Relaxed point defects in Ga4GeAs2Te (I-42m)

Each is one defect in a periodic cell, named by the atoms that it adds and removes. Nearby atoms may have rearranged, and its site needn't be the most stable one. Unless it was free, the lattice is the bulk crystal's, which may come from another functional.

One interstitial As atom (As13Ga24Ge6Te6, charge +1), loosely relaxed in r2SCAN+rVV10:
49
Lattice="2.8921 -8.6764 -5.8029 2.8921 8.6764 -5.8029 8.6764 -2.8921 5.8029" pbc="T T T"
As 5.785 -2.919 -8.697
As 8.708 -0.086 -8.71
As 4.182 3.273 -7.872
Ga 4.237 -4.266 -7.33
Ga 7.346 -1.609 -7.334
Ga 3.774 1.043 -7.164
Ge 2.978 -2.837 -5.867
Te 5.831 -5.809 -5.83
Ge 8.701 -2.895 -5.834
Te 5.814 0.023 -5.838
Ge 2.895 8.65 -5.805
Ge 2.839 2.924 -5.656
Ga 4.323 -7.469 -4.328
Ga 13.157 -4.291 -4.316
Ga 7.415 -4.243 -4.31
Ga 4.303 -1.563 -4.294
Ga 9.998 -1.539 -4.331
Ga 7.383 1.646 -4.323
Ga 4.274 4.219 -4.214
As 3.406 -5.544 -3.083
As 11.373 -3.135 -3.031
As 5.975 -2.765 -2.953
As 8.75 0.073 -2.964
As 8.626 -5.9 -2.932
As 2.984 -0.042 -2.866
As 5.84 2.904 -2.891
Ga 10.295 1.371 -1.565
Ga 10.268 -10.267 -1.528
Ga 7.092 -7.188 -1.522
Ga 10.134 -4.609 -1.541
Ga 4.75 -4.259 -1.506
Ga 1.381 -1.319 -1.492
Ga 7.222 -1.206 -1.549
Ga 4.536 1.332 -1.515
Ga 7.155 4.491 -1.533
Te 8.7 -2.889 -0.055
Te 8.727 -8.687 -0.014
Ge 5.866 -5.762 -0.022
Te 2.927 -2.939 -0.018
Ge 5.819 -0.022 -0.011
Te 8.676 2.868 -0.033
Ga 10.266 -6.998 1.408
Ga 7.125 -4.387 1.498
Ga 4.475 -1.361 1.479
Ga 7.135 1.279 1.508
Ga 10.25 -1.468 1.597
As 8.703 -5.661 2.855
As 5.806 -2.874 2.874
As 8.708 -0.034 2.89

One interstitial As atom (As13Ga24Ge6Te6, charge +3), relaxed in r2SCAN+rVV10:
49
Lattice="2.8921 -8.6764 -5.8029 2.8921 8.6764 -5.8029 8.6764 -2.8921 5.8029" pbc="T T T"
As 5.821 -2.81 -8.705
As 5.764 2.859 -8.691
Ga 4.303 -4.147 -7.343
Ga 7.379 -1.515 -7.307
Ga 4.188 1.526 -7.34
Te 5.773 -5.817 -5.829
Ge 8.654 -2.863 -5.782
Te 5.793 0.041 -5.797
Ge 2.909 2.962 -5.825
Ga 4.211 -7.365 -4.269
Ga 7.308 -4.22 -4.326
Ga 13.165 -4.172 -4.285
Ga 4.259 -1.592 -4.341
Ga 10.008 -1.574 -4.279
Ga 7.339 1.612 -4.26
Ga 4.214 4.304 -4.253
Ga 9.808 -7.212 -4.119
As 5.806 -8.665 -2.917
As 5.718 -2.975 -2.949
As 11.56 -2.9 -2.924
As 8.682 0.021 -2.894
As 5.78 2.952 -2.917
As 8.684 5.757 -2.892
As 8.551 -5.678 -2.784
As 3.077 -0.088 -2.785
Ga 10.36 1.464 -1.655
Ga 7.028 -1.421 -1.643
Ga 10.231 -10.276 -1.539
Ga 7.074 -7.154 -1.471
Ga 4.43 -4.514 -1.502
Ga 10.303 -4.466 -1.537
Ga 1.363 -1.322 -1.492
Ga 4.573 1.396 -1.487
Ga 7.055 4.52 -1.531
Te 8.682 -8.696 -0.016
Ge 5.799 -5.786 0.004
Ge 11.568 -5.82 -0.016
Te 2.918 -2.899 -0.005
Te 8.737 -2.874 0.038
Ge 0.026 0.018 -0.029
Ge 5.835 -0.047 0.027
Te 8.649 2.917 0.015
As 8.722 0.013 0.182
Ga 10.28 -7.172 1.487
Ga 7.094 -4.451 1.518
Ga 4.463 -1.365 1.566
Ga 10.518 -1.411 1.689
As 8.786 -5.702 2.796
As 8.72 0.028 2.887

One interstitial As atom (As13Ga24Ge6Te6, charge -1), loosely relaxed in r2SCAN+rVV10:
49
Lattice="2.8921 -8.6764 -5.8029 2.8921 8.6764 -5.8029 8.6764 -2.8921 5.8029" pbc="T T T"
As 8.697 0.021 -8.65
As 5.781 2.87 -8.651
As 5.976 -2.879 -8.443
Ga 4.276 -4.261 -7.258
Ga 4.188 1.669 -7.151
Ga 7.516 -1.537 -7.134
Ge 2.963 -2.88 -5.815
Te 5.774 -0.005 -5.783
Te 5.76 -5.829 -5.693
Ge 8.747 -2.977 -5.703
Te 11.569 -0.016 -5.75
Ge 8.647 2.901 -5.74
Ge 14.329 -3.082 -5.644
Ga 10.095 -1.665 -4.251
Ga 7.303 1.551 -4.269
Ga 4.112 4.339 -4.315
Ga 4.147 -7.437 -4.232
Ga 7.314 -4.21 -4.201
Ga 4.188 -1.542 -4.221
Ga 13.12 -4.334 -3.907
As 8.627 -0.111 -3.009
As 5.614 2.856 -3.033
As 2.831 0.016 -2.851
As 8.625 -5.74 -2.784
As 5.759 -2.86 -2.836
As 11.591 -2.826 -2.724
Ga 10.259 1.225 -1.81
Ga 6.833 4.496 -1.73
Ga 4.446 -4.462 -1.477
Ga 1.245 -1.36 -1.485
Ga 7.103 -1.289 -1.467
Ga 4.417 1.356 -1.504
Ga 10.166 -10.399 -1.378
Ga 7.087 -7.093 -1.432
Ga 10.238 -4.436 -1.441
Te 9.023 3.399 -1.037
Te 2.903 -2.843 0.014
Ge 11.405 0.139 0.032
Ge 5.849 0.153 0.002
Te 8.653 -2.861 0.053
As 9.253 2.229 1.187
Ga 10.375 -7.142 1.472
Ga 4.478 -1.174 1.462
Ga 7.094 -4.445 1.555
Ga 10.172 -1.26 1.61
Ga 7.093 1.386 1.683
As 8.796 -5.834 2.767
As 5.684 -2.803 2.826
As 8.59 -0.106 3.11

One interstitial As atom (As13Ga24Ge6Te6, charge -3), loosely relaxed in r2SCAN+rVV10:
49
Lattice="2.8921 -8.6764 -5.8029 2.8921 8.6764 -5.8029 8.6764 -2.8921 5.8029" pbc="T T T"
As 5.817 2.849 -8.642
As 6.148 -2.786 -8.402
Ga 4.079 -4.099 -7.706
Ga 7.718 -1.47 -7.168
Ga 4.227 1.666 -7.091
Ge 2.994 -2.935 -5.904
Te 5.702 -5.764 -5.824
Te 5.831 -0.07 -5.784
Te 11.593 -0.033 -5.758
Ge 8.809 -3.006 -5.694
Ge 8.664 2.89 -5.706
Ga 4.175 -7.396 -4.297
Ga 7.31 -4.255 -4.263
Ga 4.199 -1.622 -4.274
Ga 7.334 1.493 -4.26
Ga 4.15 4.384 -4.285
Ga 10.153 -1.705 -4.231
Ga 13.239 -4.303 -3.927
As 5.625 2.817 -3.057
As 8.68 -0.164 -2.996
As 8.393 5.926 -3.008
As 5.858 -8.511 -2.871
As 5.786 -2.895 -2.863
As 2.834 -0.053 -2.897
As 8.699 -5.741 -2.847
As 11.667 -2.827 -2.701
Ga 10.319 1.145 -1.756
Ga 6.843 4.425 -1.727
Ga 4.484 -4.47 -1.468
Ga 1.241 -1.422 -1.529
Ga 7.135 -1.337 -1.467
Ga 4.376 1.35 -1.535
Ga 10.033 -10.547 -1.418
Ga 7.174 -7.002 -1.424
Ga 10.243 -4.414 -1.434
Te 9.103 3.334 -1.224
Ge 5.883 0.189 -0.071
Te 2.935 -2.822 0
Te 8.57 -2.967 0.093
Ge 11.426 0.115 0.127
Ge 11.46 5.601 0.102
Ga 10.463 -7.185 1.44
Ga 4.486 -1.035 1.446
As 9.39 2.218 1.479
Ga 10.105 -1.354 1.591
Ga 7.193 1.321 1.652
Ga 6.894 -4.617 1.882
As 8.853 -5.937 2.728
As 8.474 -0.312 3.111

One interstitial As atom (As13Ga24Ge6Te6, charge +2, atomic moments summing to 0.6 μB), loosely relaxed in r2SCAN+rVV10:
49
Lattice="2.8921 -8.6764 -5.8029 2.8921 8.6764 -5.8029 8.6764 -2.8921 5.8029" pbc="T T T"
As 5.791 -2.791 -8.719
As 5.761 2.859 -8.686
Ga 4.327 -4.183 -7.343
Ga 7.328 -1.485 -7.304
Ga 4.154 1.56 -7.324
Te 5.823 -5.822 -5.831
Ge 2.92 -2.974 -5.821
Ge 8.625 -2.812 -5.793
Te 5.743 0.047 -5.782
Te 11.576 -0.03 -5.823
Ge 8.67 2.852 -5.796
Ga 4.227 -7.337 -4.281
Ga 7.339 -4.217 -4.324
Ga 13.143 -4.107 -4.286
Ga 4.262 -1.637 -4.318
Ga 9.985 -1.548 -4.264
Ga 7.318 1.593 -4.252
Ga 4.201 4.301 -4.234
As 5.791 -8.665 -2.922
As 5.767 -2.975 -2.92
As 11.533 -2.886 -2.895
As 8.671 0.029 -2.868
As 5.791 2.978 -2.904
As 8.585 -5.727 -2.83
As 3.075 -0.102 -2.797
Ga 10.231 -10.284 -1.554
Ga 7.127 -1.467 -1.555
Ga 10.274 1.505 -1.573
Ga 7.059 4.618 -1.551
Ga 7.082 -7.156 -1.487
Ga 4.445 -4.518 -1.505
Ga 10.306 -4.541 -1.539
Ga 1.362 -1.325 -1.493
Ga 4.598 1.375 -1.509
Te 8.748 -3.046 0.017
Te 2.911 -2.905 -0.006
Ge 5.864 -0.054 -0.001
Ge 0.043 0.04 -0.03
Ge 11.556 0.087 0.01
Te 8.625 3.107 -0.028
As 8.787 0.038 0.283
Ga 10.268 -7.17 1.496
Ga 7.091 -4.505 1.514
Ga 4.46 -1.324 1.528
Ga 10.45 -1.517 1.619
Ga 6.99 1.504 1.571
As 8.76 -5.735 2.837
As 5.797 -2.888 2.852
As 8.734 0.013 2.893

One interstitial Ge atom (As12Ga24Ge7Te6, charge +2), relaxed in r2SCAN+rVV10:
49
Lattice="2.8921 -8.6764 -5.8029 2.8921 8.6764 -5.8029 8.6764 -2.8921 5.8029" pbc="T T T"
As 5.799 -2.855 -8.702
As 5.762 2.856 -8.706
Ga 4.266 -4.192 -7.331
Ga 7.355 -1.536 -7.314
Ga 4.192 1.539 -7.337
Te 5.777 -5.824 -5.832
Ge 8.651 -2.866 -5.794
Te 5.772 0.016 -5.798
Te 11.565 -0.018 -5.814
Ge 2.905 2.932 -5.819
Ge 8.673 2.874 -5.801
Te 5.793 5.769 -5.803
Ga 4.215 -7.367 -4.279
Ga 7.32 -4.236 -4.332
Ga 13.166 -4.187 -4.274
Ga 4.215 -1.597 -4.334
Ga 10.005 -1.582 -4.28
Ga 7.322 1.592 -4.27
Ga 4.207 4.265 -4.259
As 5.702 -2.993 -2.971
As 5.792 -8.677 -2.914
As 11.561 -2.903 -2.915
As 8.667 0.007 -2.903
As 5.779 2.933 -2.906
As 8.679 5.778 -2.897
As 8.577 -5.721 -2.831
As 3.019 -0.067 -2.83
Ga 6.986 -1.445 -1.636
Ga 10.37 1.459 -1.638
Ga 10.241 -10.262 -1.524
Ga 7.075 -7.148 -1.486
Ga 4.419 -4.518 -1.504
Ga 10.276 -4.479 -1.544
Ga 1.358 -1.319 -1.493
Ga 4.536 1.36 -1.51
Ga 7.069 4.513 -1.528
Ge 11.56 -5.82 -0.029
Te 8.706 -2.93 0.014
Ge 0.016 0.008 -0.018
Ge 5.807 -0.03 0.013
Ge 8.69 -0.005 0.019
Te 8.658 2.946 0.003
Ga 10.269 -7.157 1.485
Ga 7.071 -4.458 1.514
Ga 4.454 -1.353 1.54
Ga 10.41 -1.4 1.65
Ga 6.983 1.419 1.649
As 8.768 -5.7 2.8
As 8.705 0.011 2.907

One interstitial Ge atom (As12Ga24Ge7Te6, charge +4), relaxed in r2SCAN+rVV10:
49
Lattice="2.8921 -8.6764 -5.8029 2.8921 8.6764 -5.8029 8.6764 -2.8921 5.8029" pbc="T T T"
As 5.837 -2.867 -8.695
As 8.667 -0.033 -8.7
As 5.717 2.95 -8.53
Ga 4.202 -4.213 -7.381
Ga 7.35 -1.536 -7.274
Ga 4.198 1.528 -7.193
Te 5.708 -5.915 -5.941
Ge 8.63 -2.946 -5.817
Te 5.812 -0.017 -5.788
Ge 2.892 2.926 -5.79
Ge 8.754 2.798 -5.725
Te 11.61 -0.133 -5.618
Ge 13.286 -2.244 -5.21
Ga 4.316 -1.7 -4.381
Ga 7.371 -4.296 -4.262
Ga 7.339 1.545 -4.251
Ga 4.22 4.231 -4.301
Ga 9.84 -1.657 -4.147
Ga 4.185 -7.235 -3.996
Ga 12.798 -4.438 -3.961
As 3.076 -0.033 -3.104
As 8.704 -5.88 -2.941
As 5.823 -2.975 -2.924
As 11.55 2.937 -2.861
As 5.812 2.952 -2.941
As 8.645 0.017 -2.85
As 11.411 -2.909 -2.685
Ga 1.668 -1.477 -1.766
Ga 7.102 -7.104 -1.59
Ga 4.557 1.298 -1.639
Ga 4.573 -4.509 -1.475
Ga 7.107 -1.382 -1.533
Ga 10.26 1.316 -1.503
Ga 7.1 4.499 -1.531
Ga 10.131 -4.584 -1.415
Ge 0.94 0.591 -0.558
Ge 5.786 -0.025 -0.081
Te 8.672 2.93 -0.07
Ge 11.567 -5.879 -0.007
Te 2.966 -2.928 0.012
Te 8.639 -2.937 0.004
Ga 10.295 -1.415 1.412
Ga 7.105 1.318 1.389
Ga 7.124 -4.444 1.528
Ga 4.458 -1.276 1.46
Ga 10.26 -7.068 1.607
As 8.781 0.069 2.7
As 5.747 -2.875 2.848
Ga 7.382 -1.443 3.924

One interstitial Ge atom (As12Ga24Ge7Te6, charge -2), loosely relaxed in r2SCAN+rVV10:
49
Lattice="2.8921 -8.6764 -5.8029 2.8921 8.6764 -5.8029 8.6764 -2.8921 5.8029" pbc="T T T"
As 5.775 2.849 -8.635
As 6.016 -2.865 -8.455
Ga 4.303 -4.273 -7.314
Ga 7.577 -1.572 -7.132
Ga 4.165 1.676 -7.06
Ge 2.985 -2.906 -5.851
Te 5.819 -0.045 -5.802
Te 5.774 -5.849 -5.722
Ge 8.797 -3.011 -5.707
Te 11.588 -0.022 -5.738
Ge 8.673 2.892 -5.734
Ge 14.339 -3.095 -5.649
Ga 4.23 -1.58 -4.256
Ga 7.329 1.516 -4.276
Ga 4.134 4.339 -4.306
Ga 4.141 -7.438 -4.231
Ga 7.344 -4.245 -4.221
Ga 10.132 -1.699 -4.239
Ga 13.103 -4.396 -3.96
As 5.636 2.831 -3.06
As 8.633 -0.158 -3.02
As 5.779 -2.905 -2.854
As 2.858 -0.032 -2.879
As 5.814 -8.64 -2.844
As 8.68 -5.781 -2.84
As 11.632 -2.833 -2.715
Ga 10.261 1.184 -1.826
Ga 6.852 4.482 -1.757
Ga 4.454 -4.487 -1.476
Ga 10.253 -4.451 -1.468
Ga 1.262 -1.376 -1.484
Ga 7.105 -1.328 -1.476
Ga 4.429 1.335 -1.543
Ga 10.177 -10.404 -1.377
Ga 7.134 -7.079 -1.442
Te 9.059 3.401 -1.149
Te 2.921 -2.854 0.023
Te 8.649 -2.908 0.049
Ge 5.849 0.135 -0.034
Ge 11.326 0.193 0.102
Ge 9.394 2.117 1.081
Ga 10.415 -7.15 1.474
Ga 4.479 -1.131 1.454
Ga 7.064 -4.459 1.627
Ga 10.163 -1.313 1.625
Ga 7.187 1.381 1.559
As 8.826 -5.858 2.771
As 5.664 -2.752 2.819
As 8.585 -0.122 3.089

One interstitial Ge atom (As12Ga24Ge7Te6, charge -4), loosely relaxed in r2SCAN+rVV10:
49
Lattice="2.8921 -8.6764 -5.8029 2.8921 8.6764 -5.8029 8.6764 -2.8921 5.8029" pbc="T T T"
As 5.774 2.84 -8.617
As 6.208 -2.789 -8.353
Ga 4.13 -4.136 -7.707
Ga 7.773 -1.465 -7.137
Ga 4.097 1.867 -6.822
Te 5.719 -5.779 -5.852
Ge 3.024 -2.955 -5.923
Te 5.849 -0.096 -5.82
Ge 14.359 -3.081 -5.663
Ge 8.859 -3.033 -5.705
Te 11.601 -0.035 -5.747
Ge 8.672 2.889 -5.73
Ga 4.161 -7.369 -4.279
Ga 7.345 -4.278 -4.292
Ga 4.242 -1.64 -4.305
Ga 7.352 1.436 -4.316
Ga 4.188 4.4 -4.273
Ga 10.219 -1.77 -4.214
Ga 13.28 -4.321 -3.861
As 5.629 2.765 -3.111
As 8.694 -0.205 -3.033
As 8.374 5.916 -3.012
As 5.874 -8.504 -2.874
As 8.739 -5.779 -2.885
As 5.81 -2.925 -2.889
As 2.835 -0.065 -2.935
As 11.731 -2.777 -2.62
Ga 10.305 1.172 -1.848
Ga 6.821 4.393 -1.776
Ga 4.371 1.327 -1.57
Ga 4.482 -4.49 -1.506
Ga 10.29 -4.434 -1.481
Ga 1.224 -1.399 -1.536
Ga 7.14 -1.359 -1.49
Ga 10.01 -10.59 -1.388
Ga 7.205 -6.995 -1.436
Te 9.078 3.34 -1.181
Ge 5.867 0.153 -0.102
Te 2.934 -2.826 -0.026
Te 8.584 -2.982 0.067
Ge 11.017 0.501 0.37
Ga 10.499 -7.178 1.438
Ga 4.483 -1.041 1.438
Ge 9.387 2.222 1.42
Ga 10.042 -1.362 1.638
Ga 7.216 1.255 1.598
Ga 6.899 -4.584 1.84
As 8.853 -5.907 2.69
As 8.414 -0.336 3.154

One interstitial Ge atom (As12Ga24Ge7Te6, charge +1, atomic moments summing to 0.6 μB), relaxed in r2SCAN+rVV10:
49
Lattice="2.8921 -8.6764 -5.8029 2.8921 8.6764 -5.8029 8.6764 -2.8921 5.8029" pbc="T T T"
As 5.789 -2.875 -8.697
As 5.761 2.853 -8.709
Ga 4.259 -4.213 -7.321
Ga 7.344 -1.539 -7.311
Ga 4.184 1.544 -7.333
Te 5.786 -5.831 -5.832
Ge 8.646 -2.863 -5.799
Te 5.762 0.015 -5.805
Te 11.561 -0.022 -5.814
Ge 8.669 2.877 -5.81
Ga 4.215 -7.364 -4.284
Ga 7.33 -4.24 -4.335
Ga 13.166 -4.185 -4.252
Ga 4.226 -1.602 -4.327
Ga 10.002 -1.576 -4.279
Ga 7.327 1.597 -4.274
Ga 4.21 4.261 -4.263
As 5.732 -2.98 -2.964
As 5.778 -8.68 -2.912
As 8.592 -5.742 -2.851
As 11.55 -2.906 -2.916
As 8.665 0.013 -2.91
As 5.784 2.936 -2.914
As 3.018 -0.071 -2.836
Ga 7.013 -1.419 -1.614
Ga 10.356 1.465 -1.618
Ga 10.24 -10.27 -1.497
Ga 7.075 -7.147 -1.493
Ga 4.43 -4.512 -1.52
Ga 10.269 -4.489 -1.54
Ga 1.362 -1.322 -1.491
Ga 4.544 1.362 -1.522
Ga 7.071 4.538 -1.536
Ge 11.565 -5.821 -0.026
Te 2.906 -2.915 -0.007
Te 8.702 -2.941 0.018
Ge 0.014 -0.012 -0.007
Ge 5.798 -0.026 0.005
Ge 8.69 0.018 0.019
Ge 11.569 0.032 -0.011
Te 8.644 2.995 -0.022
Ga 10.269 -7.152 1.49
Ga 7.075 -4.459 1.512
Ga 4.456 -1.339 1.542
Ga 7.02 1.406 1.626
Ga 10.397 -1.397 1.653
As 8.761 -5.709 2.808
As 5.786 -2.891 2.898
As 8.688 -0.015 2.929

One interstitial Ge atom (As12Ga24Ge7Te6, charge -1, atomic moments summing to 0.6 μB), loosely relaxed in r2SCAN+rVV10:
49
Lattice="2.8921 -8.6764 -5.8029 2.8921 8.6764 -5.8029 8.6764 -2.8921 5.8029" pbc="T T T"
As 5.766 2.868 -8.624
As 6.034 -2.919 -8.419
Ga 4.288 -4.29 -7.284
Ga 4.112 1.671 -7.164
Ga 7.514 -1.504 -7.113
Ge 2.967 -2.917 -5.831
Te 5.757 0.017 -5.777
Te 5.783 -5.857 -5.716
Ge 14.384 -3.061 -5.66
Ge 8.749 -2.95 -5.707
Te 11.585 -0.025 -5.739
Ge 8.692 2.89 -5.739
Ga 4.224 -1.592 -4.254
Ga 7.353 1.521 -4.273
Ga 4.172 4.308 -4.297
Ga 4.152 -7.415 -4.215
Ga 7.362 -4.262 -4.231
Ga 10.134 -1.697 -4.236
Ga 13.249 -4.423 -3.983
As 8.646 -0.152 -2.986
As 5.668 2.836 -3.036
As 8.72 -5.812 -2.869
As 5.786 -2.924 -2.868
As 2.871 -0.035 -2.875
As 5.802 -8.63 -2.838
As 11.653 -2.916 -2.772
Ga 10.21 1.257 -1.786
Ga 6.819 4.545 -1.758
Ga 7.148 -7.078 -1.457
Ga 4.465 -4.487 -1.466
Ga 10.26 -4.478 -1.474
Ga 1.28 -1.367 -1.485
Ga 7.093 -1.348 -1.484
Ga 4.436 1.337 -1.541
Ga 10.158 -10.417 -1.37
Te 9.038 3.499 -1.117
Te 2.917 -2.863 0.015
Te 8.667 -2.909 0.027
Ge 5.831 0.102 -0.042
Ge 11.315 0.195 0.114
Ge 9.374 2.121 1.034
Ga 4.442 -1.137 1.45
Ga 10.383 -7.15 1.487
Ga 7.077 -4.443 1.605
Ga 10.165 -1.339 1.628
Ga 7.194 1.278 1.566
As 8.807 -5.84 2.79
As 5.662 -2.741 2.799
As 8.599 -0.152 3.109

One interstitial Ga atom (As12Ga25Ge6Te6, charge +3), relaxed in r2SCAN+rVV10:
49
Lattice="2.8921 -8.6764 -5.8029 2.8921 8.6764 -5.8029 8.6764 -2.8921 5.8029" pbc="T T T"
As 5.792 -2.839 -8.698
As 5.783 2.897 -8.676
Ga 4.146 1.572 -7.395
Ga 4.333 -4.217 -7.3
Ga 7.354 -1.485 -7.349
Ge 2.924 -8.644 -5.791
Te 5.866 -5.832 -5.791
Ge 2.945 -2.942 -5.801
Ge 8.63 -2.83 -5.82
Te 5.721 0.052 -5.843
Ge 8.701 2.865 -5.798
Te 5.828 5.774 -5.766
Ga 4.237 -7.341 -4.267
Ga 7.337 -4.163 -4.297
Ga 13.164 -4.176 -4.28
Ga 4.229 -1.566 -4.316
Ga 10.029 -1.566 -4.347
Ga 7.294 1.586 -4.339
Ga 4.14 4.284 -4.29
Ga 9.941 -7.151 -4.111
As 8.657 -0.001 -3.005
As 5.762 2.936 -2.977
As 5.84 -8.655 -2.938
As 5.714 -2.932 -2.911
As 11.551 -2.889 -2.942
As 8.708 5.769 -2.866
As 8.603 -5.664 -2.797
As 3.015 -0.086 -2.777
Ga 10.199 1.42 -1.656
Ga 7.162 -1.459 -1.637
Ga 7.013 4.532 -1.572
Ga 10.255 -10.254 -1.501
Ga 7.111 -7.14 -1.491
Ga 4.447 -4.497 -1.475
Ga 10.339 -4.482 -1.525
Ga 4.609 1.354 -1.539
Ga 1.364 -1.346 -1.43
Te 8.711 -8.663 -0.011
Te 8.719 -3.001 0.044
Ge 11.481 -0.007 0.012
Te 8.645 3.007 -0.036
Ge 5.941 0.025 0.067
Ga 8.677 0.002 0.159
Ga 10.281 -7.126 1.512
Ga 4.546 -1.354 1.55
Ga 7.076 -4.508 1.566
Ga 10.365 -1.451 1.679
As 8.76 -5.753 2.89
As 8.703 0.043 2.946

One interstitial Ga atom (As12Ga25Ge6Te6, charge +1), relaxed in r2SCAN+rVV10:
49
Lattice="2.8921 -8.6764 -5.8029 2.8921 8.6764 -5.8029 8.6764 -2.8921 5.8029" pbc="T T T"
As 5.798 -2.874 -8.712
As 5.754 2.864 -8.71
Ga 4.256 -4.205 -7.328
Ga 7.348 -1.546 -7.324
Ga 4.186 1.552 -7.326
Te 5.788 -5.813 -5.83
Ge 8.652 -2.87 -5.805
Te 5.768 0.006 -5.803
Ge 8.66 2.874 -5.799
Te 5.793 5.767 -5.796
Ga 4.216 -7.354 -4.284
Ga 7.328 -4.227 -4.32
Ga 13.158 -4.186 -4.272
Ga 4.214 -1.603 -4.319
Ga 9.997 -1.578 -4.287
Ga 7.326 1.574 -4.276
Ga 4.214 4.233 -4.27
As 5.714 -2.985 -2.961
As 5.785 -8.672 -2.912
As 11.556 -2.897 -2.908
As 8.672 0.005 -2.915
As 5.786 2.918 -2.899
As 8.589 -5.725 -2.846
As 3.014 -0.068 -2.836
Ga 7.008 -1.424 -1.62
Ga 10.352 1.444 -1.619
Ga 10.248 -10.257 -1.518
Ga 7.075 -7.131 -1.492
Ga 4.421 -4.513 -1.513
Ga 10.256 -4.478 -1.533
Ga 1.365 -1.318 -1.493
Ga 4.532 1.343 -1.502
Ga 7.085 4.508 -1.525
Te 8.675 -8.683 -0.01
Ge 11.569 -5.809 -0.035
Te 8.697 -2.945 0.01
Ge 0.019 0.005 -0.01
Ge 5.814 -0.021 0.015
Ga 8.693 -0.008 0.011
Ge 11.565 0.028 -0.007
Te 8.667 2.961 0.005
Ga 10.265 -7.128 1.488
Ga 7.08 -4.46 1.505
Ga 4.455 -1.333 1.53
Ga 10.38 -1.402 1.637
Ga 7.016 1.404 1.634
As 8.756 -5.698 2.818
As 5.789 -2.89 2.899
As 8.704 0.005 2.917

Te in place of one Ga atom (As12Ga23Ge6Te7, charge +1), relaxed in r2SCAN+rVV10:
48
Lattice="2.8921 -8.6764 -5.8029 2.8921 8.6764 -5.8029 8.6764 -2.8921 5.8029" pbc="T T T"
As 5.751 -2.86 -8.761
As 8.747 -0.268 -8.513
As 5.55 2.954 -8.531
Ga 4.138 -4.159 -7.436
Ga 7.257 -1.72 -7.199
Ga 4.091 1.471 -7.211
Te 6.046 -5.495 -6.25
Te 5.783 -0.011 -5.779
Te 11.576 -0.006 -5.755
Te 5.789 5.79 -5.789
Ge 8.726 -2.917 -5.738
Ga 7.366 -4.237 -4.261
Ga 4.209 -1.597 -4.311
Ga 7.398 1.566 -4.3
Ga 4.22 4.215 -4.273
Te 4.427 -7.16 -4.201
Ga 13.132 -4.142 -4.245
Ga 9.995 -1.541 -4.246
As 2.9 -0.009 -2.952
As 5.847 2.902 -2.96
As 8.632 -5.865 -2.924
As 5.751 -2.936 -2.926
As 11.508 -2.925 -2.874
As 8.665 0.004 -2.88
As 11.559 2.934 -2.866
Ga 4.523 1.297 -1.64
Ga 10.245 -10.158 -1.534
Ga 7.113 -7.172 -1.487
Ga 4.439 -4.468 -1.486
Ga 10.173 -4.527 -1.517
Ga 7.073 -1.354 -1.531
Ga 1.385 -1.299 -1.514
Ga 10.24 1.336 -1.505
Ga 7.111 4.465 -1.513
Ge 5.804 -5.8 -0.021
Ge 11.556 -5.803 -0.017
Te 8.66 -2.9 -0.024
Ge 5.767 0.009 -0.037
Ge 11.531 0.023 0.038
Te 8.706 2.937 -0.001
Ga 10.2 -7.054 1.526
Ga 7.116 -4.458 1.513
Ga 4.519 -1.362 1.515
Ga 10.213 -1.337 1.514
Ga 7.102 1.339 1.456
As 8.646 0.019 2.84
As 5.82 -2.905 2.925
Ge 8.649 -2.875 5.762

Te in place of one Ga atom (As12Ga23Ge6Te7, charge +2, atomic moments summing to 0.6 μB), relaxed in r2SCAN+rVV10:
48
Lattice="2.8921 -8.6764 -5.8029 2.8921 8.6764 -5.8029 8.6764 -2.8921 5.8029" pbc="T T T"
As 5.763 -2.887 -8.744
As 8.75 -0.19 -8.534
As 5.607 2.95 -8.53
Ga 4.137 -4.173 -7.407
Ga 7.245 -1.671 -7.228
Ga 4.106 1.46 -7.227
Te 6.018 -5.535 -6.12
Ge 8.722 -2.891 -5.782
Te 5.774 -0.013 -5.777
Te 11.57 -0.009 -5.782
Ge 8.693 2.884 -5.791
Te 5.789 5.784 -5.795
Te 4.33 -7.246 -4.263
Ga 4.202 -1.589 -4.298
Ga 7.38 1.557 -4.288
Ga 4.226 4.207 -4.282
Ga 7.385 -4.182 -4.231
Ga 13.091 -4.202 -4.228
Ga 9.99 -1.545 -4.249
As 8.663 -5.827 -2.926
As 5.762 -2.898 -2.914
As 11.508 -2.924 -2.879
As 2.896 0 -2.942
As 8.665 0 -2.883
As 5.831 2.907 -2.944
As 11.562 2.918 -2.879
As 8.697 5.778 -2.885
Ga 10.232 -10.165 -1.554
Ga 4.521 1.289 -1.62
Ga 7.135 -7.103 -1.482
Ga 10.188 -4.51 -1.501
Ga 4.491 -4.445 -1.476
Ga 1.391 -1.328 -1.534
Ga 7.092 -1.343 -1.515
Ga 10.239 1.331 -1.521
Ga 7.113 4.463 -1.518
Ge 11.472 5.711 -0.08
Ge 11.56 -5.798 -0.008
Te 8.666 -2.899 -0.015
Ge 5.781 0.015 -0.028
Ge 11.544 0.031 0.015
Te 8.694 2.919 -0.016
Ga 10.201 -7.069 1.508
Ga 7.122 -4.448 1.519
Ga 4.517 -1.355 1.494
Ga 10.229 -1.339 1.499
Ga 7.11 1.339 1.47
As 8.666 0.014 2.843
